Relaxed structures: I4/mcm Cr5B3(101) on P43212 ZnP2(001)

4 cells of Cr5B3(101) on 5 of ZnP2(001), with [10-1] along [120]; the film is strained by +4.2% and +0.4% in the plane and −0.7% along its normal. The learned potential PET-MAD placed the film on the substrate, for up to three pairs of terminations. DFT then relaxed up to 6 Å on each side of the interface, with the rest of the substrate held and the rest of the film rigid, and the same atoms of each slab alone.

The interface (60 B, 100 Cr, 80 P and 40 Zn atoms), relaxed in r2SCAN+rVV10:
280
Lattice="5.0366 10.0732 0 -10.0732 5.0366 0 0 0 43.2" pbc="T T F"
P -1.407 1.012 7.284
P -6.443 6.048 7.284
P -1.407 6.048 7.284
P -6.443 11.085 7.284
P -1.407 11.085 7.284
Zn -8.041 4.403 7.691
Zn -3.005 4.403 7.691
Zn 2.032 4.403 7.691
Zn -3.005 9.44 7.691
Zn 2.032 9.44 7.691
P -2.405 2.392 8.633
P -7.441 7.429 8.633
P -2.405 7.429 8.633
P 2.632 7.429 8.633
P -2.405 12.465 8.633
P -10.039 5.072 8.678
P -5.003 5.072 8.678
P 0.034 5.072 8.678
P -5.003 10.109 8.678
P 0.034 10.109 8.678
P -9.102 6.626 9.876
P -4.066 6.626 9.876
P 0.971 6.626 9.876
P -4.066 11.663 9.876
P 0.971 11.663 9.876
Zn -5.735 3.268 10.023
Zn -0.698 3.268 10.023
Zn -5.735 8.305 10.023
Zn -0.698 8.305 10.023
Zn -5.735 13.341 10.023
Zn -8.33 5.718 11.876
Zn -3.293 5.718 11.876
Zn 1.743 5.718 11.876
Zn -3.293 10.755 11.876
Zn 1.743 10.755 11.876
P -6.642 4.037 12.03
P -1.606 4.037 12.03
P -6.642 9.074 12.03
P -1.606 9.074 12.03
P 3.431 9.074 12.03
P -5.078 4.94 13.224
P -0.042 4.94 13.224
P -5.078 9.977 13.224
P -0.042 9.977 13.224
P -5.078 15.014 13.224
P -2.477 2.422 13.258
P -7.513 7.459 13.258
P -2.477 7.459 13.258
P 2.56 7.459 13.258
P -2.477 12.495 13.258
P -0.913 1.519 14.452
P -5.949 6.556 14.452
P -0.913 6.556 14.452
P -5.949 11.592 14.452
P -0.913 11.592 14.452
Zn -4.262 3.2 14.606
Zn 0.775 3.2 14.606
Zn -4.262 8.236 14.606
Zn 0.775 8.236 14.606
Zn -4.262 13.273 14.606
Zn -6.873 5.811 16.467
Zn -1.837 5.811 16.467
Zn -6.873 10.848 16.467
Zn -1.837 10.848 16.467
Zn 3.2 10.848 16.467
P -3.518 4.124 16.621
P 1.519 4.124 16.621
P -3.518 9.16 16.621
P 1.519 9.161 16.621
P -3.518 14.197 16.621
P -2.615 2.56 17.815
P -5.133 4.995 17.85
P -0.096 4.995 17.85
P -7.651 7.597 17.815
P -2.615 7.597 17.815
P 2.422 7.597 17.815
P -5.133 10.032 17.85
P -0.096 10.032 17.85
P 4.94 10.032 17.85
P -2.615 12.633 17.815
P -5.996 3.416 19.047
P -5.992 8.436 19.016
P -0.984 8.456 19.043
P -1.041 3.425 19.051
Zn 0.688 6.813 19.136
P 4.004 8.484 19.113
Zn -4.394 11.857 19.117
Zn 0.657 1.77 19.166
Zn -4.325 6.735 19.234
Zn 0.73 11.745 19.287
Zn -6.744 4.465 20.979
Zn -6.681 9.386 20.992
P -3.319 11.076 20.983
Zn -1.968 4.148 21.102
P 1.713 6.063 21.068
Zn -1.712 9.314 21.089
P -8.462 6.1 21.15
P -3.572 5.966 21.335
Zn 3.295 9.248 21.338
P 1.535 10.898 21.436
P 0.062 5.011 21.97
P -4.903 10.32 22.227
P -2.542 12.732 22.159
P -7.475 7.662 22.35
P -2.714 7.68 22.405
P 0.058 0.259 22.471
P -5.121 5.118 22.602
P -2.605 2.442 22.721
P 0.015 9.928 22.678
P 2.423 7.284 22.789
Zn -1 6.492 23.344
P 1.233 3.969 23.447
P -3.956 13.72 23.515
Zn -0.946 11.819 23.583
P -4.126 3.539 23.9
P 0.732 8.055 23.976
P -3.955 9.481 23.955
Zn -5.529 11.747 24.026
Zn -0.169 2.083 24.117
Zn -6.401 6.475 24.116
Cr -2.616 7.897 24.842
Cr 2.431 5.422 24.879
Cr -2.537 1.654 25.05
Cr -7.39 4.133 25.094
B -2.169 5.83 25.152
B -7.195 8.426 25.237
B 2.889 9.694 25.194
B -2.205 12.153 25.275
Cr 0.851 10.344 25.607
Cr 0.856 4.072 25.716
Cr -0.167 6.51 25.726
Cr -5.203 8.975 25.729
Cr -4.169 12.992 25.736
Cr -0.15 0.17 25.836
Cr -5.2 2.688 25.777
Cr -4.127 6.627 25.752
Cr -3.347 10.53 25.933
Cr -3.345 4.237 25.957
Cr -8.344 6.728 26.019
Cr 1.692 8.035 25.988
B -1.24 4.673 26.052
B 3.779 8.471 26.065
B -1.245 10.941 26.072
B -6.258 7.232 26.16
Cr -1.044 2.536 26.582
Cr -6.043 5.08 26.606
Cr -1.06 8.839 26.591
Cr -6.068 11.393 26.555
B -3.303 2.21 26.95
B 1.752 5.982 26.873
B -3.265 8.488 26.915
B -8.298 4.697 26.956
Cr -2.209 6.444 27.221
Cr -7.271 8.994 27.248
Cr 2.794 10.237 27.259
Cr -2.208 12.714 27.281
B 0.934 2.889 27.531
B -4.088 5.392 27.527
B 0.913 9.192 27.502
B -4.118 11.7 27.505
Cr 0.087 4.843 27.92
Cr -4.92 7.354 27.939
Cr 0.082 11.123 27.908
Cr -4.956 13.651 27.95
Cr -2.291 10.427 28.045
Cr -2.274 4.142 28.055
Cr -7.32 6.659 28.058
Cr 2.772 7.94 28.079
Cr 0.313 0.911 28.189
Cr -4.722 3.445 28.192
Cr 0.322 7.209 28.18
Cr -4.722 9.738 28.184
B -0.51 2.896 28.618
B -5.537 5.419 28.631
B -0.512 9.186 28.607
B -5.548 11.705 28.61
Cr -2.365 1.806 28.941
Cr 2.663 5.594 28.933
Cr -2.368 8.103 28.939
Cr -7.395 4.325 28.951
B -1.326 6.069 29.239
B -6.364 8.583 29.241
B 3.707 9.848 29.247
B -1.319 12.357 29.257
Cr 1.45 3.16 29.57
Cr -3.579 5.687 29.566
Cr 1.44 9.462 29.56
Cr -3.594 11.97 29.568
B -3.326 3.542 29.859
B -8.364 6.058 29.861
B 1.707 7.321 29.858
B -3.328 9.834 29.855
Cr -1.247 4.067 30.305
Cr -6.284 6.586 30.305
Cr 3.789 7.845 30.305
Cr -1.247 10.363 30.305
Cr -0.361 1.713 30.42
Cr -5.398 4.231 30.42
Cr -0.361 8.009 30.42
Cr -5.398 10.527 30.42
Cr 0.523 5.656 30.535
Cr -4.513 8.174 30.535
Cr 0.523 11.951 30.535
Cr -4.513 14.47 30.535
B -2.433 2.405 30.98
B -7.469 4.923 30.98
B 2.604 6.183 30.98
B -2.433 8.701 30.98
Cr -2.185 6.545 31.267
Cr -7.221 9.063 31.267
Cr 2.852 10.323 31.267
Cr -2.185 12.841 31.267
B 0.601 3.657 31.59
B -4.436 6.175 31.59
B 0.601 9.952 31.59
B -4.436 12.471 31.59
Cr -3.378 4.155 31.906
Cr -8.414 6.673 31.906
Cr 1.659 7.932 31.906
Cr -3.378 10.45 31.906
B -0.218 0.525 32.197
B -5.255 3.043 32.197
B -0.218 6.821 32.197
B -5.255 9.339 32.197
Cr -1.039 2.516 32.647
Cr -6.075 5.034 32.647
Cr -1.039 8.812 32.647
Cr -6.075 11.33 32.647
Cr -3.476 1.795 32.774
Cr -8.513 4.313 32.774
Cr 1.56 5.572 32.774
Cr -3.477 8.091 32.774
Cr -0.813 4.88 32.922
Cr -5.85 7.399 32.922
Cr 4.224 8.658 32.922
Cr -0.813 11.176 32.922
B -1.661 6.834 33.3
B -6.697 9.353 33.3
B 3.376 10.612 33.3
B -1.661 13.13 33.3
Cr 1.507 3.268 33.583
Cr -3.53 5.786 33.583
Cr 1.507 9.563 33.583
Cr -3.53 12.082 33.583
B -2.467 3.768 33.965
B -7.504 6.286 33.965
B 2.569 7.545 33.965
B -2.467 10.063 33.965
Cr 0.337 0.871 34.218
Cr -4.7 3.389 34.218
Cr 0.337 7.166 34.218
Cr -4.7 9.685 34.218
B 0.535 5.043 34.752
B -4.501 7.561 34.752
B 0.535 11.338 34.752
B -4.501 13.857 34.752
Cr -2.366 1.694 34.889
Cr -7.403 4.213 34.889
Cr 2.671 5.472 34.889
Cr -2.366 7.99 34.889
Cr -0.591 3.31 35.117
Cr -5.628 5.828 35.117
Cr -0.591 9.605 35.117
Cr -5.628 12.124 35.117
Cr -1.593 5.72 35.165
Cr -6.63 8.238 35.165
Cr 3.443 9.497 35.165
Cr -1.593 12.016 35.165
B 1.427 3.837 35.635
B -3.609 6.355 35.635
B 1.427 10.132 35.635
B -3.609 12.651 35.635
Cr -3.58 4.284 35.815
Cr -8.617 6.802 35.815
Cr 1.457 8.061 35.815
Cr -3.58 10.579 35.815
B -0.654 1.411 35.968
B -5.691 3.93 35.968
B -0.654 7.707 35.968
B -5.691 10.225 35.968

The strained slab of I4/mcm Cr5B3(101) alone (60 B and 100 Cr atoms), relaxed in r2SCAN+rVV10:
160
Lattice="5.0366 10.0732 0 -10.0732 5.0366 0 0 0 24" pbc="T T F"
Cr -2.414 1.65 6.585
Cr -7.45 4.169 6.585
Cr 2.62 5.427 6.586
Cr -2.413 7.946 6.585
B -2.149 5.873 6.661
B -7.187 8.391 6.66
B 2.888 9.65 6.66
B -2.149 12.169 6.66
Cr -0.133 0.164 7.297
Cr -5.169 2.681 7.297
Cr 0.908 4.133 7.262
Cr -0.132 6.458 7.297
Cr -4.127 6.652 7.263
Cr -5.173 8.982 7.298
Cr 0.91 10.43 7.263
Cr -4.127 12.947 7.263
B -1.236 4.603 7.422
B -6.272 7.123 7.422
B 3.801 8.381 7.422
B -1.236 10.9 7.422
Cr -3.373 4.202 7.467
Cr -8.409 6.72 7.468
Cr 1.664 7.978 7.467
Cr -3.372 10.498 7.468
Cr -1.059 2.488 8.068
Cr -6.096 5.007 8.068
Cr -1.059 8.784 8.068
Cr -6.094 11.302 8.068
B -3.286 8.474 8.449
B -3.285 2.178 8.45
B -8.322 4.696 8.45
B 1.752 5.955 8.45
Cr -2.22 6.418 8.763
Cr -7.256 8.937 8.762
Cr 2.817 10.195 8.763
Cr -2.219 12.714 8.763
B 0.928 2.85 9.001
B -4.109 5.368 9.001
B 0.927 9.145 9.001
B -4.108 11.664 9.002
Cr 0.084 4.807 9.423
Cr -4.953 7.325 9.422
Cr 0.084 11.103 9.423
Cr -4.953 13.621 9.423
Cr -2.276 4.131 9.534
Cr -7.312 6.649 9.534
Cr 2.761 7.908 9.534
Cr -2.276 10.427 9.534
Cr 0.319 0.885 9.702
Cr -4.717 3.403 9.702
Cr 0.319 7.181 9.702
Cr -4.717 9.699 9.702
B -0.51 2.871 10.107
B -5.547 5.389 10.107
B -0.51 9.166 10.107
B -5.547 11.685 10.107
Cr -2.359 1.779 10.443
Cr -7.395 4.297 10.443
Cr 2.678 5.556 10.443
Cr -2.359 8.075 10.443
B -1.327 6.042 10.748
B -6.363 8.56 10.748
B 3.71 9.819 10.748
B -1.326 12.338 10.748
Cr 1.449 3.138 11.055
Cr -3.587 5.657 11.055
Cr 1.45 9.434 11.055
Cr -3.587 11.952 11.055
B -3.317 3.518 11.352
B -8.354 6.037 11.352
B 1.72 7.296 11.352
B -3.317 9.814 11.352
Cr -1.243 4.044 11.802
Cr -6.279 6.562 11.802
Cr 3.794 7.821 11.802
Cr -1.243 10.34 11.802
Cr -0.357 1.69 11.917
Cr -5.393 4.208 11.917
Cr -0.357 7.985 11.917
Cr -5.393 10.504 11.917
Cr 0.528 5.632 12.031
Cr -4.509 8.15 12.031
Cr 0.528 11.928 12.031
Cr -4.509 14.446 12.031
B -2.428 2.381 12.477
B -7.465 4.9 12.477
B 2.608 6.159 12.477
B -2.428 8.677 12.477
Cr -2.18 6.522 12.764
Cr -7.217 9.04 12.764
Cr 2.856 10.299 12.764
Cr -2.18 12.817 12.764
B 0.605 3.633 13.086
B -4.431 6.151 13.086
B 0.605 9.929 13.086
B -4.431 12.447 13.086
Cr -3.373 4.131 13.403
Cr -8.41 6.649 13.403
Cr 1.663 7.908 13.403
Cr -3.373 10.427 13.403
B -0.214 0.501 13.694
B -5.251 3.019 13.694
B -0.214 6.797 13.694
B -5.251 9.315 13.694
Cr -1.034 2.492 14.143
Cr -6.071 5.011 14.143
Cr -1.034 8.788 14.143
Cr -6.071 11.306 14.143
Cr -3.472 1.771 14.271
Cr -8.509 4.29 14.271
Cr 1.565 5.549 14.271
Cr -3.472 8.067 14.271
Cr -0.809 4.857 14.419
Cr -5.845 7.375 14.419
Cr 4.228 8.634 14.419
Cr -0.809 11.153 14.419
B -1.656 6.811 14.797
B -6.693 9.329 14.797
B 3.38 10.588 14.797
B -1.656 13.107 14.797
Cr 1.512 3.244 15.08
Cr -3.525 5.763 15.08
Cr 1.512 9.54 15.08
Cr -3.525 12.058 15.08
B -2.463 3.744 15.462
B -7.5 6.262 15.462
B 2.574 7.521 15.462
B -2.463 10.04 15.462
Cr 0.341 0.847 15.715
Cr -4.695 3.365 15.715
Cr 0.341 7.143 15.715
Cr -4.695 9.661 15.715
B 0.54 5.019 16.249
B -4.497 7.537 16.249
B 0.54 11.315 16.249
B -4.497 13.833 16.249
Cr -2.362 1.671 16.386
Cr -7.398 4.189 16.386
Cr 2.675 5.448 16.386
Cr -2.362 7.967 16.386
Cr -0.587 3.286 16.614
Cr -5.623 5.804 16.614
Cr -0.587 9.582 16.614
Cr -5.623 12.1 16.614
Cr -1.589 5.696 16.662
Cr -6.626 8.215 16.662
Cr 3.448 9.474 16.662
Cr -1.589 11.992 16.662
B 1.432 3.813 17.132
B -3.605 6.331 17.132
B 1.432 10.109 17.132
B -3.605 12.627 17.132
Cr -3.575 4.26 17.312
Cr -8.612 6.778 17.312
Cr 1.461 8.037 17.312
Cr -3.576 10.556 17.312
B -0.65 1.388 17.465
B -5.686 3.906 17.465
B -0.65 7.683 17.465
B -5.686 10.202 17.465

The interface (60 B, 100 Cr, 80 P and 40 Zn atoms), relaxed in r2SCAN+rVV10:
280
Lattice="5.0366 10.0732 0 -10.0732 5.0366 0 0 0 43.2" pbc="T T F"
P -1.407 1.012 7.366
P -6.443 6.048 7.366
P -1.407 6.048 7.366
P -6.443 11.085 7.366
P -1.407 11.085 7.366
Zn -8.041 4.403 7.773
Zn -3.005 4.403 7.773
Zn 2.032 4.403 7.773
Zn -3.005 9.44 7.773
Zn 2.032 9.44 7.773
P -2.405 2.392 8.715
P -7.441 7.429 8.715
P -2.405 7.429 8.715
P 2.632 7.429 8.715
P -2.405 12.465 8.715
P -10.039 5.072 8.761
P -5.003 5.072 8.761
P 0.034 5.072 8.761
P -5.003 10.109 8.761
P 0.034 10.109 8.761
P -9.102 6.626 9.959
P -4.066 6.626 9.959
P 0.971 6.626 9.959
P -4.066 11.663 9.959
P 0.971 11.663 9.959
Zn -5.735 3.268 10.105
Zn -0.698 3.268 10.105
Zn -5.735 8.305 10.105
Zn -0.698 8.305 10.105
Zn -5.735 13.341 10.105
Zn -8.33 5.718 11.958
Zn -3.293 5.718 11.958
Zn 1.743 5.718 11.958
Zn -3.293 10.755 11.958
Zn 1.743 10.755 11.958
P -6.642 4.037 12.112
P -1.606 4.037 12.112
P -6.642 9.074 12.112
P -1.606 9.074 12.112
P 3.431 9.074 12.112
P -2.477 2.422 13.341
P -5.078 4.94 13.306
P -0.042 4.94 13.306
P -7.513 7.459 13.341
P -2.477 7.459 13.341
P 2.56 7.459 13.341
P -5.078 9.977 13.306
P -0.042 9.977 13.306
P -2.477 12.495 13.341
P -5.078 15.014 13.306
P -0.913 1.519 14.534
P -5.949 6.556 14.534
P -0.913 6.556 14.534
P -5.949 11.592 14.534
P -0.913 11.592 14.534
Zn -4.262 3.2 14.689
Zn 0.775 3.2 14.689
Zn -4.262 8.236 14.689
Zn 0.775 8.236 14.689
Zn -4.262 13.273 14.689
Zn -6.873 5.811 16.549
Zn -1.837 5.811 16.549
Zn -6.873 10.848 16.549
Zn -1.837 10.848 16.549
Zn 3.2 10.848 16.549
P -3.518 4.124 16.703
P 1.519 4.124 16.703
P -3.518 9.16 16.703
P 1.519 9.161 16.703
P -3.518 14.197 16.703
P -2.615 2.56 17.898
P -5.133 4.995 17.932
P -0.096 4.995 17.932
P -7.651 7.597 17.898
P -2.615 7.597 17.898
P 2.422 7.597 17.898
P -5.133 10.032 17.932
P -0.096 10.032 17.932
P 4.94 10.032 17.932
P -2.615 12.633 17.898
P -6.029 3.435 19.099
P -1.015 3.434 19.142
P 4.007 8.465 19.125
P -0.96 8.444 19.155
P -6.04 8.452 19.161
Zn -4.402 11.85 19.181
Zn 0.684 1.799 19.257
Zn -4.338 6.772 19.277
Zn 0.696 11.791 19.349
Zn 0.746 6.723 19.372
Zn -6.852 4.68 20.867
P -3.372 11.092 21.063
Zn 3.109 9.232 21.152
Zn -1.734 9.381 21.167
Zn -1.669 4.23 21.263
P -3.333 6.031 21.256
Zn -6.752 9.284 21.272
P -8.326 6.473 21.363
P 1.435 10.92 21.445
P 1.599 5.9 21.481
P -9.874 5.115 21.987
P -2.545 12.851 22.029
P -4.812 4.791 22.137
P -4.931 10.307 22.303
P -2.743 7.753 22.531
P -2.472 2.305 22.669
P -0.021 5.051 22.671
P 2.479 7.524 22.714
P -0.204 10.217 22.804
P -7.208 7.644 23.071
P -3.806 13.929 23.438
Zn -1.025 6.816 23.692
Zn -1.098 12.461 23.69
Zn -1.047 0.676 23.784
P -3.871 3.518 23.773
P 0.842 8.46 23.893
P -3.96 9.212 23.926
Zn -5.943 5.327 24.033
Zn -5.503 11.509 24.138
B -8.083 8.773 24.495
P 0.284 2.576 24.715
B -3.217 6.102 24.753
B 1.85 9.895 24.764
B -3.298 12.331 24.805
Cr 0.042 4.786 25.026
Cr -4.959 7.391 25.139
Cr 2.732 7.926 25.2
Cr -0.018 10.848 25.195
Cr -2.397 4.251 25.279
Cr -7.468 6.789 25.28
Cr -2.474 10.452 25.288
Cr -5.022 13.615 25.276
Cr -2.654 1.778 25.406
Cr -7.718 4.28 25.434
Cr 2.432 5.583 25.466
Cr -2.629 8.037 25.464
B -6.716 8.713 25.617
B -1.691 6.141 25.657
B 3.307 9.882 25.685
B -1.765 12.378 25.706
Cr -4.926 3.357 25.938
Cr 0.136 7.285 25.991
Cr 0.094 0.883 26.134
Cr -4.895 9.718 26.082
B -6.002 5.455 26.344
B -0.934 2.97 26.388
B -0.974 9.229 26.415
B -5.949 11.747 26.413
Cr 1.371 3.34 26.677
Cr -3.759 5.869 26.709
Cr 1.337 9.645 26.765
Cr -3.725 12.148 26.793
B 1.005 5.518 26.912
B 1.009 11.777 26.948
B -4.018 7.994 27.013
B -3.991 14.292 27.034
Cr -1.024 5.012 27.422
Cr -6.075 7.487 27.381
Cr -1.03 11.253 27.434
Cr -1.905 1.044 27.509
Cr -6.921 3.538 27.531
Cr -1.889 7.319 27.529
Cr 4.01 8.749 27.484
Cr -6.941 9.86 27.506
Cr -2.8 3.39 27.638
Cr -7.815 5.883 27.683
Cr 2.259 7.172 27.66
Cr -2.795 9.669 27.683
B -4.868 2.854 28.047
B 0.157 0.336 28.132
B 0.175 6.647 28.063
B -4.888 9.144 28.1
Cr -0.082 2.496 28.413
Cr -5.121 4.983 28.375
Cr -0.087 8.761 28.417
Cr -5.127 11.278 28.428
B -2.863 5.38 28.719
B -7.91 7.903 28.714
B 2.167 9.153 28.75
B -2.859 11.663 28.755
Cr 1.126 4.907 29.014
Cr 1.121 11.217 29.036
Cr -3.909 7.426 29.052
Cr -3.911 13.713 29.069
B -2.047 2.216 29.326
B -7.077 4.722 29.335
B 2.983 5.985 29.332
B -2.044 8.495 29.342
Cr -1.213 6.522 29.775
Cr -6.268 9.036 29.781
Cr 3.807 10.313 29.792
Cr -1.206 12.824 29.77
Cr -3.837 3.447 29.895
Cr -8.874 5.966 29.895
Cr 1.2 7.225 29.895
Cr -3.837 9.743 29.895
Cr -1.424 4.152 30.009
Cr -6.46 6.67 30.009
Cr 3.613 7.929 30.009
Cr -1.424 10.448 30.009
B -0.597 2.171 30.455
B -5.633 4.689 30.455
B -0.597 8.467 30.455
B -5.634 10.985 30.455
Cr 1.277 3.265 30.754
Cr -3.76 5.784 30.754
Cr 1.277 9.561 30.754
Cr -3.76 12.08 30.754
B 0.224 5.29 31.07
B -4.812 7.808 31.07
B 0.224 11.586 31.07
B -4.812 14.104 31.07
Cr -2.562 1.875 31.377
Cr -7.598 4.394 31.377
Cr 2.475 5.653 31.377
Cr -2.561 8.171 31.377
B -2.804 4.049 31.667
B -7.841 6.567 31.667
B 2.232 7.827 31.667
B -2.804 10.345 31.667
Cr 0.15 0.994 32.125
Cr -4.886 3.513 32.125
Cr 0.15 7.29 32.125
Cr -4.886 9.808 32.125
Cr -0.727 3.353 32.233
Cr -5.764 5.871 32.233
Cr -0.727 9.648 32.233
Cr -5.764 12.167 32.233
Cr -1.624 5.712 32.375
Cr -6.661 8.23 32.375
Cr 3.413 9.489 32.375
Cr -1.624 12.008 32.375
B -3.689 5.185 32.809
B -8.726 7.703 32.809
B 1.348 8.962 32.809
B -3.689 11.481 32.809
Cr 1.066 4.803 33.091
Cr -3.97 7.322 33.091
Cr 1.066 11.099 33.091
Cr -3.97 13.618 33.091
B -1.706 1.36 33.446
B -6.743 3.878 33.446
B -1.706 7.655 33.446
B -6.743 10.174 33.446
Cr -2.732 3.366 33.648
Cr -7.769 5.885 33.648
Cr 2.304 7.144 33.648
Cr -2.732 9.662 33.648
B -0.889 4.557 34.028
B -5.926 7.075 34.028
B 4.147 8.334 34.028
B -0.889 10.852 34.028
Cr -0.063 2.556 34.455
Cr -5.1 5.074 34.455
Cr -0.063 8.852 34.455
Cr -5.1 11.37 34.455
Cr -0.198 0.184 34.672
Cr -5.235 2.703 34.672
Cr -2.708 5.736 34.703
Cr -0.198 6.48 34.672
Cr -7.745 8.254 34.703
Cr -5.235 8.998 34.672
Cr 2.328 9.513 34.703
Cr -2.709 12.031 34.703
B 0.515 4.506 35.185
B -4.521 7.024 35.185
B 0.515 10.802 35.185
B -4.521 13.32 35.185
Cr -2.738 1.956 35.298
Cr -7.774 4.475 35.298
Cr 2.299 5.734 35.298
Cr -2.738 8.252 35.298
B -3.631 3.897 35.54
B -8.668 6.415 35.54
B 1.406 7.674 35.54
B -3.631 10.192 35.54
Cr -1.568 4.113 35.877
Cr -6.604 6.632 35.877
Cr 3.469 7.891 35.877
Cr -1.568 10.409 35.877

The strained slab of I4/mcm Cr5B3(101) alone (60 B and 100 Cr atoms), relaxed in r2SCAN+rVV10:
160
Lattice="5.0366 10.0732 0 -10.0732 5.0366 0 0 0 25.6" pbc="T T F"
B -3.112 6.183 7.215
B -8.149 8.701 7.215
B 1.924 9.96 7.215
B -3.112 12.479 7.215
Cr 0.042 4.614 7.764
Cr -4.994 7.132 7.764
Cr 0.042 10.91 7.764
Cr -4.994 13.428 7.764
Cr -2.549 4.216 7.892
B -1.572 6.141 7.924
Cr -7.586 6.734 7.892
Cr 2.487 7.993 7.892
B -6.608 8.659 7.924
B 3.465 9.918 7.924
Cr -2.549 10.511 7.892
B -1.572 12.437 7.924
Cr -2.587 1.761 7.971
Cr -7.623 4.279 7.971
Cr 2.45 5.538 7.971
Cr -2.587 8.057 7.971
Cr 0.166 0.939 8.553
Cr -4.87 3.457 8.553
Cr 0.166 7.234 8.553
Cr -4.87 9.752 8.553
B -0.933 2.925 8.88
B -5.97 5.443 8.88
B -0.933 9.221 8.88
B -5.97 11.739 8.88
Cr 1.304 3.321 9.196
Cr -3.733 5.839 9.196
Cr 1.304 9.616 9.196
Cr -3.733 12.135 9.196
B 1.034 5.499 9.461
B -4.002 8.018 9.461
B 1.034 11.795 9.461
B -4.002 14.313 9.461
Cr -1.015 4.965 9.91
Cr -6.051 7.483 9.91
Cr 4.022 8.742 9.91
Cr -1.015 11.261 9.91
Cr -1.891 1.009 9.991
Cr -6.928 3.527 9.991
Cr -1.891 7.304 9.991
Cr -6.928 9.823 9.991
Cr -2.769 3.393 10.173
Cr -7.806 5.911 10.173
Cr 2.268 7.17 10.173
Cr -2.769 9.689 10.173
B -4.861 2.855 10.571
B -9.898 5.374 10.571
B 0.176 6.633 10.571
B -4.861 9.151 10.571
Cr -0.07 2.46 10.908
Cr -5.107 4.978 10.908
Cr -0.07 8.755 10.908
Cr -5.107 11.274 10.908
B -2.855 5.38 11.224
B -7.891 7.898 11.224
B 2.182 9.157 11.224
B -2.855 11.676 11.224
Cr 1.142 4.91 11.528
Cr -3.894 7.428 11.528
Cr 1.142 11.205 11.528
Cr -3.894 13.724 11.528
B -2.026 2.186 11.82
B -7.062 4.704 11.82
B -2.026 8.482 11.82
B -7.062 11 11.82
Cr -1.203 6.51 12.274
Cr -6.24 9.029 12.274
Cr 3.834 10.288 12.274
Cr -1.203 12.806 12.274
Cr -3.822 3.436 12.388
Cr -8.859 5.955 12.388
Cr 1.214 7.214 12.388
Cr -3.822 9.732 12.388
Cr -1.409 4.141 12.502
Cr -6.446 6.659 12.502
Cr 3.627 7.918 12.502
Cr -1.409 10.436 12.502
B -0.582 2.16 12.948
B -5.619 4.678 12.948
B -0.582 8.456 12.948
B -5.619 10.974 12.948
Cr 1.292 3.254 13.247
Cr -3.745 5.772 13.247
Cr 1.291 9.55 13.247
Cr -3.745 12.068 13.247
B 0.239 5.279 13.564
B -4.798 7.797 13.564
B 0.239 11.574 13.564
B -4.798 14.093 13.564
Cr -2.547 1.864 13.87
Cr -7.583 4.382 13.87
Cr 2.49 5.641 13.87
Cr -2.547 8.16 13.87
B -2.79 4.038 14.16
B -7.827 6.556 14.16
B 2.247 7.815 14.16
B -2.79 10.334 14.16
Cr 0.165 0.983 14.618
Cr -4.872 3.501 14.618
Cr 0.165 7.279 14.618
Cr -4.872 9.797 14.618
Cr -0.713 3.341 14.726
Cr -5.749 5.86 14.726
Cr -0.713 9.637 14.726
Cr -5.749 12.156 14.726
Cr -1.609 5.701 14.868
Cr -6.646 8.219 14.868
Cr 3.427 9.478 14.868
Cr -1.609 11.996 14.868
B -3.674 5.174 15.302
B -8.711 7.692 15.302
B 1.362 8.951 15.302
B -3.674 11.469 15.302
Cr 1.081 4.792 15.584
Cr -3.956 7.311 15.584
Cr 1.081 11.088 15.584
Cr -3.956 13.606 15.584
B -1.692 1.348 15.939
B -6.728 3.867 15.939
B -1.692 7.644 15.939
B -6.728 10.162 15.939
Cr -2.718 3.355 16.141
Cr -7.754 5.873 16.141
Cr 2.319 7.132 16.141
Cr -2.718 9.651 16.141
B -0.875 4.545 16.521
B -5.911 7.064 16.521
B 4.162 8.323 16.521
B -0.875 10.841 16.521
Cr -0.049 2.545 16.948
Cr -5.085 5.063 16.948
Cr -0.049 8.841 16.948
Cr -5.085 11.359 16.948
Cr -0.183 0.173 17.165
Cr -5.22 2.691 17.165
Cr -2.694 5.724 17.197
Cr -0.184 6.469 17.165
Cr -7.73 8.243 17.197
Cr -5.22 8.987 17.165
Cr 2.343 9.502 17.197
Cr -2.694 12.02 17.197
B 0.53 4.495 17.678
B -4.507 7.013 17.678
B 0.53 10.79 17.678
B -4.507 13.309 17.678
Cr -2.723 1.945 17.791
Cr -7.76 4.464 17.791
Cr 2.314 5.723 17.791
Cr -2.723 8.241 17.791
B -3.616 3.885 18.033
B -8.653 6.404 18.033
B 1.42 7.663 18.033
B -3.616 10.181 18.033
Cr -1.553 4.102 18.37
Cr -6.59 6.62 18.37
Cr 3.484 7.88 18.37
Cr -1.553 10.398 18.37
